Relaxed point defects in KCuHfSe3 (Pnma)

Each is one defect in a periodic cell, named by the atoms that it adds and removes. Nearby atoms may have rearranged, and its site needn't be the most stable one. Unless it was free, the lattice is the bulk crystal's, which may come from another functional.

K in place of one Hf atom (Cu12Hf11K13Se36, charge -3), loosely relaxed in r2SCAN:
72
Lattice="0 0 -10.3023 0 -11.6593 0 -14.8867 0 0" pbc="T T T"
K -3.927 -6.749 -9.959
K -3.928 -2.973 -9.962
K -3.759 -10.693 -9.81
Se -1.393 -8.566 -9.744
Se -1.301 -4.857 -9.664
Se -1.397 -1.159 -9.741
Cu -7.304 -8.742 -9.336
Cu -7.299 -4.858 -9.332
Cu -7.305 -0.973 -9.336
Se -8.78 -10.687 -9.017
Se -8.775 -6.795 -9.015
Se -8.776 -2.921 -9.014
K -14.485 -10.691 -8.63
Hf -14.642 -6.856 -8.551
Hf -14.641 -2.866 -8.548
Se -13.009 -4.861 -7.822
Se -12.816 -8.427 -7.669
Se -12.817 -1.3 -7.665
Se -5.559 -8.747 -7.647
Se -5.559 -4.86 -7.639
Se -5.559 -0.974 -7.647
Hf -7.253 -10.692 -6.924
Hf -7.247 -6.819 -6.926
Hf -7.247 -2.905 -6.925
Se -1.402 -6.774 -6.519
Se -1.4 -2.947 -6.516
Se -1.404 -10.688 -6.282
Cu -14.79 -4.861 -6.164
Cu -14.798 -8.671 -6.133
Cu -14.8 -1.039 -6.129
Se -8.793 -8.757 -5.81
Se -8.778 -4.863 -5.822
Se -8.793 -0.97 -5.809
K -11.621 -10.692 -5.64
K -11.454 -6.751 -5.409
K -11.449 -2.972 -5.405
K -3.378 -8.751 -4.783
K -3.406 -4.86 -4.823
K -3.378 -0.967 -4.784
Se -6.089 -10.688 -4.432
Se -6.094 -6.805 -4.432
Se -6.094 -2.914 -4.431
Cu -0.195 -6.755 -4.308
Cu -0.194 -2.968 -4.31
Cu -0.213 -10.697 -4.205
Se -13.619 -8.702 -3.954
Se -13.581 -4.86 -3.925
Se -13.614 -1.024 -3.95
Hf -7.629 -8.756 -3.313
Hf -7.635 -4.86 -3.33
Hf -7.629 -0.963 -3.313
Se -9.316 -10.691 -2.595
Se -9.318 -6.804 -2.593
Se -1.923 -6.781 -2.598
Se -9.318 -2.918 -2.593
Se -1.92 -2.938 -2.598
Se -1.932 -10.689 -2.454
Hf -0.195 -8.774 -1.794
Hf -0.249 -4.859 -1.839
Hf -0.189 -0.941 -1.79
Se -6.094 -4.859 -1.252
Se -6.073 -8.751 -1.237
Se -6.075 -0.968 -1.236
Se -13.397 -10.688 -1.073
Cu -7.554 -10.687 -0.922
Cu -7.553 -6.811 -0.923
Cu -7.556 -2.908 -0.922
Se -13.519 -6.788 -0.778
Se -13.52 -2.934 -0.775
K -10.996 -4.86 -0.264
K -11.017 -8.733 -0.214
K -11.019 -0.987 -0.212

K in place of one Hf atom (Cu12Hf11K13Se36, charge -1), loosely relaxed in r2SCAN:
72
Lattice="0 0 -10.3023 0 -11.6593 0 -14.8867 0 0" pbc="T T T"
K -3.973 -6.76 -9.961
K -3.974 -2.968 -9.963
K -3.851 -10.705 -9.878
Se -1.393 -8.589 -9.718
Se -1.4 -1.15 -9.683
Se -1.309 -4.863 -9.639
Cu -7.296 -8.744 -9.338
Cu -7.291 -4.858 -9.332
Cu -7.297 -0.972 -9.337
Se -8.773 -10.687 -9.017
Se -8.764 -6.797 -9.015
Se -8.766 -2.919 -9.012
K -14.414 -10.699 -8.647
Hf -14.598 -6.855 -8.617
Hf -14.587 -2.878 -8.593
Se -13.01 -4.872 -7.817
Se -5.541 -8.752 -7.652
Se -12.818 -8.405 -7.662
Se -5.543 -0.975 -7.65
Se -5.541 -4.863 -7.642
Se -12.851 -1.324 -7.602
Hf -7.245 -10.694 -6.934
Hf -7.235 -6.821 -6.935
Hf -7.236 -2.911 -6.933
Se -1.377 -6.778 -6.534
Se -1.369 -2.941 -6.498
Se -1.381 -10.645 -6.288
Cu -14.784 -8.654 -6.162
Cu -14.8 -4.868 -6.155
Cu -14.855 -0.979 -6.068
Se -8.781 -8.755 -5.816
Se -8.764 -4.868 -5.829
Se -8.78 -0.974 -5.818
K -11.513 -10.702 -5.63
K -11.39 -6.758 -5.383
K -11.365 -2.984 -5.382
K -3.471 -8.74 -4.761
K -3.48 -4.853 -4.814
K -3.462 -0.953 -4.778
Se -6.103 -10.687 -4.431
Se -6.101 -6.806 -4.429
Se -6.101 -2.913 -4.427
Cu -0.189 -6.764 -4.33
Cu -0.193 -2.979 -4.33
Cu -0.203 -10.778 -4.249
Se -13.678 -8.728 -3.989
Se -13.614 -4.854 -3.929
Se -13.641 -1.049 -3.921
Hf -7.638 -8.752 -3.311
Hf -7.638 -4.857 -3.325
Hf -7.639 -0.964 -3.311
Se -9.332 -10.69 -2.598
Se -9.328 -6.802 -2.591
Se -1.915 -6.775 -2.593
Se -9.329 -2.918 -2.589
Se -1.916 -2.922 -2.594
Se -1.93 -10.691 -2.464
Hf -0.293 -4.829 -1.802
Hf -0.242 -8.746 -1.738
Hf -0.231 -0.917 -1.709
Se -6.094 -4.86 -1.257
Se -6.079 -8.752 -1.245
Se -6.083 -0.97 -1.243
Se -13.408 -10.676 -1.117
Cu -7.56 -10.688 -0.928
Cu -7.554 -6.809 -0.925
Cu -7.557 -2.912 -0.923
Se -13.517 -6.789 -0.814
Se -13.515 -2.937 -0.778
K -10.923 -4.86 -0.264
K -10.947 -8.728 -0.247
K -10.968 -0.982 -0.216

K in place of one Hf atom (Cu12Hf11K13Se36, charge -2, atomic moments summing to 0.8 μB), relaxed in r2SCAN:
72
Lattice="0 0 -10.3023 0 -11.6593 0 -14.8867 0 0" pbc="T T T"
K -3.945 -6.751 -9.954
K -3.946 -2.974 -9.956
K -3.787 -10.698 -9.831
Se -1.399 -8.571 -9.739
Se -1.303 -4.862 -9.672
Se -1.4 -1.158 -9.733
Cu -7.308 -8.742 -9.325
Cu -7.305 -4.857 -9.321
Cu -7.309 -0.973 -9.325
Se -8.782 -10.686 -9.005
Se -8.778 -6.796 -9.003
Se -8.778 -2.919 -9.002
K -14.459 -10.694 -8.655
Hf -14.623 -6.853 -8.595
Hf -14.62 -2.872 -8.583
Se -13.011 -4.865 -7.829
Se -12.816 -8.419 -7.682
Se -12.824 -1.307 -7.66
Se -5.556 -8.75 -7.64
Se -5.556 -4.862 -7.632
Se -5.558 -0.974 -7.638
Hf -7.254 -10.693 -6.917
Hf -7.246 -6.82 -6.92
Hf -7.247 -2.91 -6.919
Se -1.39 -6.781 -6.536
Se -1.384 -2.933 -6.518
Se -1.384 -10.673 -6.295
Cu -14.785 -8.663 -6.155
Cu -14.795 -4.862 -6.167
Cu -14.804 -1.02 -6.122
Se -8.787 -8.756 -5.799
Se -8.773 -4.867 -5.814
Se -8.786 -0.972 -5.8
K -11.583 -10.695 -5.646
K -11.43 -6.753 -5.411
K -11.421 -2.98 -5.409
K -3.408 -8.747 -4.776
K -3.432 -4.856 -4.827
K -3.407 -0.962 -4.781
Se -6.092 -10.689 -4.42
Se -6.095 -6.807 -4.417
Se -6.094 -2.911 -4.418
Cu -0.197 -6.757 -4.321
Cu -0.195 -2.974 -4.32
Cu -0.197 -10.728 -4.237
Se -13.642 -8.712 -3.979
Se -13.621 -1.036 -3.951
Se -13.593 -4.861 -3.937
Hf -7.629 -8.754 -3.297
Hf -7.633 -4.858 -3.314
Hf -7.63 -0.964 -3.297
Se -9.318 -10.691 -2.584
Se -9.321 -6.805 -2.582
Se -1.922 -6.78 -2.601
Se -9.323 -2.918 -2.581
Se -1.919 -2.929 -2.601
Se -1.929 -10.689 -2.476
Hf -0.214 -8.765 -1.777
Hf -0.265 -4.849 -1.839
Hf -0.205 -0.931 -1.767
Se -6.076 -8.751 -1.224
Se -6.095 -4.86 -1.238
Se -6.078 -0.969 -1.224
Se -13.398 -10.683 -1.106
Cu -7.555 -10.688 -0.909
Cu -7.555 -6.81 -0.911
Cu -7.558 -2.91 -0.91
Se -13.517 -6.787 -0.803
Se -13.519 -2.931 -0.789
K -10.976 -4.858 -0.256
K -10.998 -8.734 -0.224
K -11.003 -0.981 -0.213

Cu in place of one Se atom (Cu13Hf12K12Se35, charge +1), loosely relaxed in r2SCAN:
72
Lattice="0 0 -10.3023 0 -11.6593 0 -14.8867 0 0" pbc="T T T"
K -4.054 -10.691 -9.986
K -4.023 -6.807 -9.921
K -4.021 -2.915 -9.919
Se -1.352 -8.816 -9.579
Se -1.365 -4.862 -9.601
Se -1.353 -0.903 -9.575
Cu -7.307 -8.744 -9.344
Cu -7.309 -4.858 -9.348
Cu -7.307 -0.971 -9.344
Se -8.783 -10.687 -9.031
Se -8.782 -6.799 -9.028
Se -8.782 -2.915 -9.027
Hf -14.552 -10.696 -8.772
Hf -14.704 -6.804 -8.5
Hf -14.705 -2.928 -8.5
Se -13.015 -8.744 -7.805
Se -13.038 -4.865 -7.773
Se -13.013 -0.984 -7.804
Se -5.543 -8.752 -7.657
Se -5.553 -4.859 -7.658
Se -5.544 -0.967 -7.657
Hf -7.253 -10.691 -6.947
Hf -7.249 -6.805 -6.947
Hf -7.249 -2.917 -6.946
Cu -1.181 -10.688 -6.551
Se -1.385 -6.846 -6.43
Se -1.385 -2.866 -6.43
Cu -14.755 -8.702 -6.096
Cu -14.819 -4.852 -6.103
Cu -14.752 -1.008 -6.092
Se -8.794 -8.747 -5.85
Se -8.793 -4.861 -5.85
Se -8.794 -0.973 -5.85
K -11.41 -10.69 -5.542
K -11.4 -6.803 -5.513
K -11.399 -2.921 -5.507
K -3.542 -8.722 -4.754
K -3.528 -4.852 -4.817
K -3.545 -0.985 -4.752
Se -6.118 -10.685 -4.441
Se -6.122 -6.798 -4.439
Se -6.122 -2.914 -4.438
Cu -0.171 -10.687 -4.336
Cu -0.188 -6.784 -4.197
Cu -0.181 -2.929 -4.201
Se -13.604 -8.755 -3.923
Se -13.589 -4.86 -3.896
Se -13.597 -0.956 -3.92
Hf -7.666 -8.742 -3.342
Hf -7.66 -4.856 -3.339
Hf -7.666 -0.968 -3.342
Se -9.361 -10.687 -2.629
Se -1.89 -10.684 -2.585
Se -9.361 -6.798 -2.632
Se -9.36 -2.917 -2.632
Se -1.929 -6.791 -2.502
Se -1.925 -2.916 -2.505
Hf -0.239 -8.704 -1.838
Hf -0.214 -4.853 -1.799
Hf -0.241 -0.997 -1.847
Se -6.119 -8.741 -1.269
Se -6.116 -4.859 -1.265
Se -6.119 -0.977 -1.269
Cu -7.589 -10.688 -0.953
Cu -7.593 -6.8 -0.95
Cu -7.594 -2.917 -0.95
Se -13.468 -10.688 -0.809
Se -13.574 -6.816 -0.706
Se -13.58 -2.897 -0.702
K -10.905 -4.854 -0.355
K -10.853 -8.716 -0.347
K -10.854 -0.998 -0.348

Cu in place of one Hf atom (Cu13Hf11K12Se36, charge -3), relaxed in r2SCAN:
72
Lattice="0 0 -10.3023 0 -11.6593 0 -14.8867 0 0" pbc="T T T"
K -3.885 -6.776 -9.956
K -3.904 -2.968 -9.964
K -3.818 -10.691 -9.88
Se -1.413 -1.072 -9.657
Se -1.372 -8.675 -9.632
Se -1.307 -4.87 -9.623
Cu -7.317 -8.745 -9.351
Cu -7.316 -0.973 -9.35
Cu -7.316 -4.859 -9.348
Se -8.792 -10.689 -9.03
Se -8.794 -6.802 -9.031
Se -8.793 -2.915 -9.031
Cu -14.666 -10.589 -8.505
Hf -14.638 -6.905 -8.527
Hf -14.679 -2.807 -8.53
Se -12.894 -8.631 -7.773
Se -13.01 -4.846 -7.823
Se -12.979 -1.038 -7.786
Se -5.567 -8.744 -7.669
Se -5.568 -4.863 -7.663
Se -5.566 -0.975 -7.668
Hf -7.257 -10.692 -6.936
Hf -7.26 -6.811 -6.935
Hf -7.256 -2.914 -6.937
Se -1.248 -10.685 -6.465
Se -1.318 -6.799 -6.437
Se -1.349 -2.948 -6.437
Cu -14.694 -8.717 -6.101
Cu -14.738 -4.861 -6.117
Cu -14.757 -1.026 -6.095
Se -8.809 -8.755 -5.836
Se -8.808 -4.859 -5.844
Se -8.807 -0.972 -5.837
K -11.6 -10.697 -5.655
K -11.527 -2.911 -5.58
K -11.511 -6.783 -5.547
K -3.33 -8.786 -4.871
K -3.332 -0.937 -4.87
K -3.385 -4.874 -4.798
Se -6.071 -10.689 -4.443
Se -6.072 -6.809 -4.441
Se -6.07 -2.909 -4.443
Cu -0.173 -10.688 -4.257
Cu -0.109 -6.807 -4.226
Cu -0.115 -2.916 -4.233
Se -13.536 -4.857 -3.876
Se -13.534 -8.755 -3.841
Se -13.548 -0.967 -3.845
Hf -7.631 -4.858 -3.351
Hf -7.626 -8.75 -3.34
Hf -7.626 -0.97 -3.339
Se -9.318 -10.692 -2.615
Se -9.318 -6.806 -2.614
Se -1.899 -6.81 -2.565
Se -9.319 -2.917 -2.614
Se -1.903 -2.931 -2.576
Se -1.921 -10.694 -2.532
Hf -0.239 -4.862 -1.802
Hf -0.209 -8.788 -1.742
Hf -0.217 -0.945 -1.73
Se -6.092 -4.863 -1.259
Se -6.081 -8.75 -1.249
Se -6.082 -0.971 -1.249
Cu -7.563 -10.689 -0.937
Cu -7.563 -6.805 -0.937
Cu -7.563 -2.914 -0.938
Se -13.537 -6.799 -0.747
Se -13.543 -2.932 -0.741
Se -13.62 -10.7 -0.629
K -11.034 -8.773 -0.297
K -10.995 -4.864 -0.316
K -11.038 -0.958 -0.29

Cu in place of one Hf atom (Cu13Hf11K12Se36, charge -1, atomic moments summing to 1.6 μB), loosely relaxed in r2SCAN:
72
Lattice="0 0 -10.3023 0 -11.6593 0 -14.8867 0 0" pbc="T T T"
K -3.994 -2.998 -9.971
K -3.896 -10.698 -9.933
K -3.917 -6.846 -9.932
Se -1.502 -1.116 -9.687
Se -1.283 -8.764 -9.567
Se -1.322 -4.899 -9.608
Cu -7.316 -8.743 -9.349
Cu -7.316 -4.856 -9.342
Cu -7.315 -0.967 -9.347
Se -8.792 -10.687 -9.03
Se -8.791 -6.8 -9.03
Se -8.789 -2.91 -9.029
Cu -14.583 -10.52 -8.586
Hf -14.744 -2.813 -8.582
Hf -14.565 -6.864 -8.521
Se -13.018 -4.774 -7.821
Se -13.121 -0.885 -7.841
Se -5.561 -8.754 -7.664
Se -12.846 -8.578 -7.74
Se -5.563 -4.874 -7.655
Se -5.559 -0.979 -7.664
Hf -7.258 -10.697 -6.945
Hf -7.263 -6.817 -6.945
Hf -7.251 -2.921 -6.948
Se -1.129 -10.652 -6.517
Se -1.288 -6.812 -6.425
Se -1.365 -2.939 -6.419
Cu -14.647 -8.659 -6.056
Cu -14.748 -4.854 -6.101
Cu -14.768 -1.046 -6.04
Se -8.791 -8.76 -5.826
Se -8.782 -4.859 -5.835
Se -8.788 -0.98 -5.832
K -11.501 -10.693 -5.644
K -11.486 -2.873 -5.608
K -11.418 -6.755 -5.494
K -3.405 -8.788 -4.889
K -3.408 -0.933 -4.886
K -3.464 -4.893 -4.798
Se -6.09 -2.918 -4.45
Se -6.094 -10.698 -4.445
Se -6.098 -6.817 -4.447
Cu -0.107 -10.701 -4.307
Cu -0.103 -6.816 -4.201
Cu -0.112 -2.93 -4.235
Se -13.547 -4.86 -3.882
Se -13.518 -8.766 -3.828
Se -13.554 -0.971 -3.835
Hf -7.633 -8.756 -3.326
Hf -7.635 -4.862 -3.333
Hf -7.632 -0.979 -3.326
Se -9.332 -10.7 -2.619
Se -1.897 -10.683 -2.589
Se -9.325 -6.814 -2.61
Se -9.331 -2.923 -2.615
Se -1.913 -2.943 -2.588
Se -1.905 -6.84 -2.541
Hf -0.25 -4.865 -1.789
Hf -0.22 -8.774 -1.736
Hf -0.28 -0.97 -1.716
Se -6.096 -4.87 -1.254
Se -6.088 -8.752 -1.25
Se -6.091 -0.971 -1.248
Cu -7.57 -10.688 -0.939
Cu -7.562 -6.808 -0.933
Cu -7.565 -2.915 -0.94
Se -13.53 -6.796 -0.732
Se -13.572 -2.936 -0.726
Se -13.624 -10.706 -0.626
K -10.982 -8.777 -0.308
K -10.938 -4.864 -0.323
K -10.994 -0.97 -0.309

Cu in place of one Hf atom (Cu13Hf11K12Se36, charge -2, atomic moments summing to 0.8 μB), loosely relaxed in r2SCAN:
72
Lattice="0 0 -10.3023 0 -11.6593 0 -14.8867 0 0" pbc="T T T"
K -3.955 -2.989 -9.978
K -3.847 -10.692 -9.914
K -3.882 -6.837 -9.944
Se -1.471 -1.107 -9.694
Se -1.295 -8.747 -9.605
Se -1.327 -4.889 -9.627
Cu -7.316 -8.743 -9.345
Cu -7.315 -4.857 -9.339
Cu -7.316 -0.972 -9.345
Se -8.791 -10.688 -9.029
Se -8.792 -6.8 -9.029
Se -8.793 -2.914 -9.027
Cu -14.596 -10.561 -8.564
Hf -14.6 -6.869 -8.513
Hf -14.739 -2.815 -8.55
Se -12.857 -8.586 -7.756
Se -13.002 -4.785 -7.824
Se -13.081 -0.933 -7.819
Se -5.57 -8.751 -7.657
Se -5.567 -4.869 -7.652
Se -5.568 -0.978 -7.66
Hf -7.262 -10.697 -6.939
Hf -7.266 -6.815 -6.936
Hf -7.256 -2.918 -6.938
Se -1.17 -10.659 -6.5
Se -1.306 -6.783 -6.441
Se -1.365 -2.949 -6.425
Cu -14.67 -8.657 -6.089
Cu -14.731 -4.853 -6.114
Cu -14.776 -1.029 -6.05
Se -8.795 -8.761 -5.825
Se -8.794 -4.858 -5.833
Se -8.792 -0.976 -5.825
K -11.572 -10.687 -5.646
K -11.527 -2.876 -5.604
K -11.48 -6.763 -5.508
K -3.341 -8.79 -4.902
K -3.352 -0.931 -4.904
K -3.411 -4.893 -4.808
Se -6.088 -10.696 -4.443
Se -6.085 -6.814 -4.439
Se -6.083 -2.915 -4.439
Cu -0.126 -10.715 -4.279
Cu -0.108 -6.81 -4.211
Cu -0.123 -2.921 -4.228
Se -13.54 -4.85 -3.88
Se -13.519 -8.756 -3.835
Se -13.536 -0.978 -3.824
Hf -7.626 -8.753 -3.327
Hf -7.629 -4.861 -3.335
Hf -7.625 -0.974 -3.324
Se -9.316 -10.697 -2.615
Se -1.908 -10.69 -2.57
Se -9.315 -6.81 -2.609
Se -1.91 -6.83 -2.554
Se -9.318 -2.922 -2.613
Se -1.922 -2.943 -2.584
Hf -0.207 -8.78 -1.772
Hf -0.241 -4.864 -1.811
Hf -0.251 -0.969 -1.742
Se -6.082 -8.751 -1.245
Se -6.091 -4.868 -1.25
Se -6.086 -0.973 -1.244
Cu -7.562 -10.688 -0.933
Cu -7.557 -6.808 -0.931
Cu -7.562 -2.916 -0.934
Se -13.54 -6.797 -0.736
Se -13.57 -2.941 -0.723
Se -13.632 -10.712 -0.623
K -11.022 -8.775 -0.3
K -10.987 -4.868 -0.312
K -11.032 -0.969 -0.294

Hf in place of one Se atom (Cu12Hf13K12Se35, charge +2), loosely relaxed in r2SCAN:
72
Lattice="0 0 -10.3023 0 -11.6593 0 -14.8867 0 0" pbc="T T T"
K -4.139 -10.687 -10.246
K -4.041 -6.813 -9.932
K -4.039 -2.907 -9.931
Se -1.381 -4.863 -9.513
Se -1.324 -8.914 -9.424
Cu -7.266 -4.857 -9.355
Cu -7.244 -0.974 -9.351
Se -1.331 -0.812 -9.428
Cu -7.244 -8.74 -9.349
Se -8.725 -10.687 -9.058
Se -8.737 -6.804 -9.035
Se -8.737 -2.91 -9.036
Hf -14.067 -10.689 -8.702
Hf -14.707 -6.779 -8.447
Hf -14.703 -2.951 -8.444
Se -5.47 -8.77 -7.662
Se -12.876 -8.631 -7.701
Se -13.054 -4.865 -7.682
Se -5.505 -4.858 -7.665
Se -12.879 -1.095 -7.703
Se -5.471 -0.946 -7.663
Hf -1.664 -10.705 -7.417
Hf -7.214 -10.691 -6.965
Hf -7.202 -6.802 -6.962
Hf -7.203 -2.92 -6.963
Se -1.393 -6.929 -6.374
Se -1.391 -2.775 -6.376
Cu -14.862 -8.926 -6.201
Cu -14.855 -0.779 -6.199
Cu -14.86 -4.856 -6.033
Se -8.77 -8.743 -5.897
Se -8.763 -4.86 -5.892
Se -8.77 -0.976 -5.897
K -11.335 -10.689 -5.411
K -11.344 -6.781 -5.375
K -11.342 -2.94 -5.371
K -3.547 -4.851 -4.774
Cu -0.421 -10.686 -4.591
K -3.618 -8.693 -4.544
K -3.622 -1.019 -4.538
Se -6.137 -10.685 -4.446
Se -6.14 -6.787 -4.445
Se -6.141 -2.923 -4.445
Cu -0.211 -6.791 -4.162
Cu -0.21 -2.927 -4.167
Se -13.708 -8.792 -3.971
Se -13.699 -0.928 -3.974
Se -13.626 -4.859 -3.846
Hf -7.694 -8.735 -3.381
Hf -7.681 -4.854 -3.357
Hf -7.694 -0.972 -3.38
Se -9.366 -10.686 -2.635
Se -1.895 -10.688 -2.553
Se -9.382 -6.794 -2.638
Se -9.381 -2.919 -2.636
Se -1.931 -6.809 -2.423
Se -1.929 -2.901 -2.427
Hf -0.2 -8.747 -1.835
Hf -0.193 -0.964 -1.844
Hf -0.248 -4.854 -1.746
Se -6.14 -8.708 -1.315
Se -6.119 -4.859 -1.295
Se -6.138 -1.007 -1.316
Cu -7.566 -10.687 -0.984
Cu -7.615 -6.779 -0.963
Cu -7.612 -2.934 -0.963
Se -13.408 -10.687 -0.939
Se -13.602 -6.832 -0.654
Se -13.608 -2.878 -0.645
K -10.812 -8.711 -0.352
K -10.81 -1.002 -0.352
K -10.889 -4.855 -0.314

Hf in place of one Se atom (Cu12Hf13K12Se35, charge +4), loosely relaxed in r2SCAN:
72
Lattice="0 0 -10.3023 0 -11.6593 0 -14.8867 0 0" pbc="T T T"
K -4.12 -10.689 -9.894
K -4.084 -6.841 -9.871
K -4.086 -2.874 -9.875
Se -1.345 -4.853 -9.769
Se -1.289 -8.817 -9.74
Se -1.285 -0.896 -9.742
Cu -7.264 -4.859 -9.209
Cu -7.353 -8.726 -9.147
Cu -7.355 -0.989 -9.146
Se -8.819 -10.685 -8.838
Se -8.769 -6.756 -8.845
Se -8.77 -2.959 -8.848
Hf -14.7 -6.752 -8.636
Hf -14.695 -2.962 -8.633
Hf -14.735 -10.686 -8.459
Se -13.038 -8.745 -7.942
Se -13.005 -4.861 -7.917
Se -13.034 -0.968 -7.942
Se -5.532 -8.756 -7.533
Se -5.5 -4.859 -7.535
Se -5.533 -0.96 -7.533
Hf -7.207 -10.688 -6.784
Hf -7.203 -6.785 -6.804
Hf -7.204 -2.938 -6.806
Se -1.337 -6.835 -6.524
Se -1.333 -2.882 -6.525
Se -1.307 -10.688 -6.42
K -11.126 -10.686 -6.343
Cu -14.758 -4.858 -6.253
Cu -14.741 -8.717 -6.209
Cu -14.738 -0.997 -6.214
Se -8.774 -8.718 -5.716
K -11.296 -6.75 -5.712
Se -8.732 -4.861 -5.698
K -11.298 -2.97 -5.712
Se -8.776 -1.002 -5.718
K -3.541 -4.855 -4.853
K -3.588 -8.773 -4.783
K -3.584 -0.942 -4.785
Cu -0.128 -6.67 -4.397
Cu -0.112 -3.046 -4.4
Cu -0.02 -10.689 -4.338
Se -6.115 -6.799 -4.254
Se -6.116 -2.913 -4.258
Se -6.234 -10.688 -4.241
Se -13.396 -8.729 -4.021
Se -13.449 -4.862 -4.026
Se -13.395 -0.988 -4.023
Hf -7.686 -8.615 -3.27
Hf -7.691 -1.101 -3.272
Hf -7.725 -4.858 -3.171
Hf -12.362 -10.698 -2.841
Se -1.783 -6.808 -2.652
Se -1.772 -2.901 -2.661
Se -1.749 -10.687 -2.619
Se -9.781 -10.684 -2.509
Se -9.432 -6.789 -2.519
Se -9.434 -2.931 -2.519
Hf -0.066 -4.856 -1.916
Hf -0.236 -8.687 -1.821
Hf -0.23 -1.027 -1.822
Se -6.31 -8.808 -1.113
Se -6.152 -4.861 -1.134
Se -6.319 -0.909 -1.113
Cu -7.835 -10.684 -0.835
Se -13.479 -6.854 -0.818
Cu -7.655 -6.785 -0.82
Se -13.475 -2.863 -0.815
Cu -7.654 -2.94 -0.822
K -10.842 -4.859 -0.254
K -10.793 -8.619 -0.059
K -10.788 -1.091 -0.062

Hf in place of one Se atom (Cu12Hf13K12Se35, charge +1, atomic moments summing to 0.8 μB), loosely relaxed in r2SCAN:
72
Lattice="0 0 -10.3023 0 -11.6593 0 -14.8867 0 0" pbc="T T T"
K -4.08 -10.683 -10.259
K -3.996 -6.816 -9.919
K -3.996 -2.903 -9.92
Se -1.369 -4.862 -9.516
Se -1.343 -0.828 -9.45
Se -1.337 -8.9 -9.441
Cu -7.275 -4.857 -9.355
Cu -7.256 -0.971 -9.351
Cu -7.26 -8.741 -9.349
Se -8.741 -10.687 -9.06
Se -8.752 -6.802 -9.039
Se -8.748 -2.909 -9.041
Hf -14.145 -10.689 -8.613
Hf -14.697 -6.802 -8.453
Hf -14.693 -2.925 -8.446
Se -5.495 -8.765 -7.663
Se -12.827 -8.6 -7.746
Se -13.057 -4.864 -7.684
Se -5.521 -4.858 -7.663
Se -12.83 -1.127 -7.743
Se -5.493 -0.948 -7.664
Hf -1.66 -10.718 -7.342
Hf -7.23 -10.69 -6.966
Hf -7.22 -6.802 -6.962
Hf -7.218 -2.917 -6.962
Se -1.372 -6.928 -6.376
Se -1.383 -2.778 -6.384
Cu -14.794 -8.95 -6.251
Cu -14.791 -0.783 -6.242
Cu -14.862 -4.856 -6.034
Se -8.784 -8.743 -5.89
Se -8.777 -4.858 -5.883
Se -8.783 -0.975 -5.889
K -11.4 -10.686 -5.431
K -11.399 -6.782 -5.378
K -11.395 -2.938 -5.374
K -3.501 -4.854 -4.779
Cu -0.4 -10.691 -4.612
K -3.583 -8.693 -4.583
K -3.59 -1.015 -4.559
Se -6.134 -10.683 -4.449
Se -6.135 -6.788 -4.448
Se -6.135 -2.922 -4.448
Cu -0.211 -6.79 -4.153
Cu -0.212 -2.925 -4.164
Se -13.695 -0.936 -3.952
Se -13.702 -8.78 -3.949
Se -13.633 -4.857 -3.839
Hf -7.688 -8.735 -3.377
Hf -7.673 -4.854 -3.354
Hf -7.686 -0.97 -3.377
Se -9.363 -10.686 -2.637
Se -1.89 -10.685 -2.583
Se -9.376 -6.793 -2.636
Se -9.371 -2.918 -2.632
Se -1.943 -6.814 -2.427
Se -1.94 -2.899 -2.434
Hf -0.193 -8.756 -1.801
Hf -0.192 -0.951 -1.81
Hf -0.269 -4.855 -1.748
Se -6.135 -8.711 -1.307
Se -6.111 -4.859 -1.289
Se -6.128 -0.999 -1.31
Cu -7.568 -10.687 -0.983
Cu -7.61 -6.78 -0.961
Cu -7.598 -2.93 -0.961
Se -13.432 -10.689 -0.887
Se -13.595 -6.82 -0.668
Se -13.608 -2.894 -0.658
K -10.852 -8.715 -0.347
K -10.922 -4.853 -0.302
K -10.851 -0.999 -0.347

Hf in place of one Se atom (Cu12Hf13K12Se35, charge +3, atomic moments summing to 0.7 μB), relaxed in r2SCAN:
72
Lattice="0 0 -10.3023 0 -11.6593 0 -14.8867 0 0" pbc="T T T"
K -4.074 -10.689 -9.899
K -4.051 -6.845 -9.882
K -4.051 -2.871 -9.884
Se -1.281 -8.812 -9.754
Se -1.345 -4.855 -9.76
Se -1.28 -0.901 -9.753
Cu -7.363 -8.737 -9.151
Cu -7.252 -4.857 -9.2
Cu -7.363 -0.98 -9.151
Se -8.841 -10.687 -8.833
Se -8.764 -6.753 -8.845
Se -8.766 -2.962 -8.845
Hf -14.689 -2.95 -8.651
Hf -14.695 -6.761 -8.649
Hf -14.721 -10.686 -8.52
Se -13.021 -8.749 -7.965
Se -13.018 -0.965 -7.963
Se -13.003 -4.859 -7.918
Se -5.543 -8.761 -7.536
Se -5.501 -4.857 -7.516
Se -5.543 -0.955 -7.537
Hf -7.225 -10.69 -6.786
Hf -7.206 -6.793 -6.798
Hf -7.206 -2.928 -6.798
Se -1.297 -10.689 -6.459
Se -1.33 -6.84 -6.536
Se -1.326 -2.878 -6.54
Cu -14.762 -4.858 -6.252
K -11.209 -10.686 -6.198
Cu -14.727 -8.73 -6.236
Cu -14.723 -0.985 -6.238
Se -8.79 -8.726 -5.723
K -11.32 -6.755 -5.723
Se -8.732 -4.86 -5.7
K -11.321 -2.964 -5.722
Se -8.793 -0.994 -5.725
K -3.554 -8.764 -4.774
K -3.498 -4.852 -4.811
K -3.553 -0.95 -4.775
Cu -0.128 -6.695 -4.382
Cu -0.122 -3.024 -4.385
Cu -0.032 -10.689 -4.348
Se -6.12 -2.905 -4.251
Se -6.246 -10.687 -4.238
Se -6.118 -6.806 -4.249
Se -13.394 -8.735 -4.075
Se -13.393 -0.982 -4.074
Se -13.464 -4.861 -4.039
Hf -7.717 -8.631 -3.255
Hf -7.723 -1.081 -3.257
Hf -7.713 -4.856 -3.171
Hf -12.501 -10.69 -2.695
Se -1.78 -2.892 -2.655
Se -1.744 -10.687 -2.631
Se -1.785 -6.819 -2.648
Se -9.811 -10.688 -2.488
Se -9.429 -6.774 -2.508
Se -9.43 -2.944 -2.507
Hf -0.108 -4.858 -1.941
Hf -0.137 -8.722 -1.844
Hf -0.133 -0.994 -1.839
Se -6.309 -8.814 -1.109
Se -6.146 -4.86 -1.124
Se -6.314 -0.904 -1.111
Cu -7.859 -10.688 -0.848
Se -13.458 -6.818 -0.82
Cu -7.651 -6.788 -0.813
Se -13.452 -2.901 -0.822
Cu -7.65 -2.932 -0.814
K -10.861 -4.86 -0.25
K -10.802 -8.592 -0.051
K -10.799 -1.122 -0.051
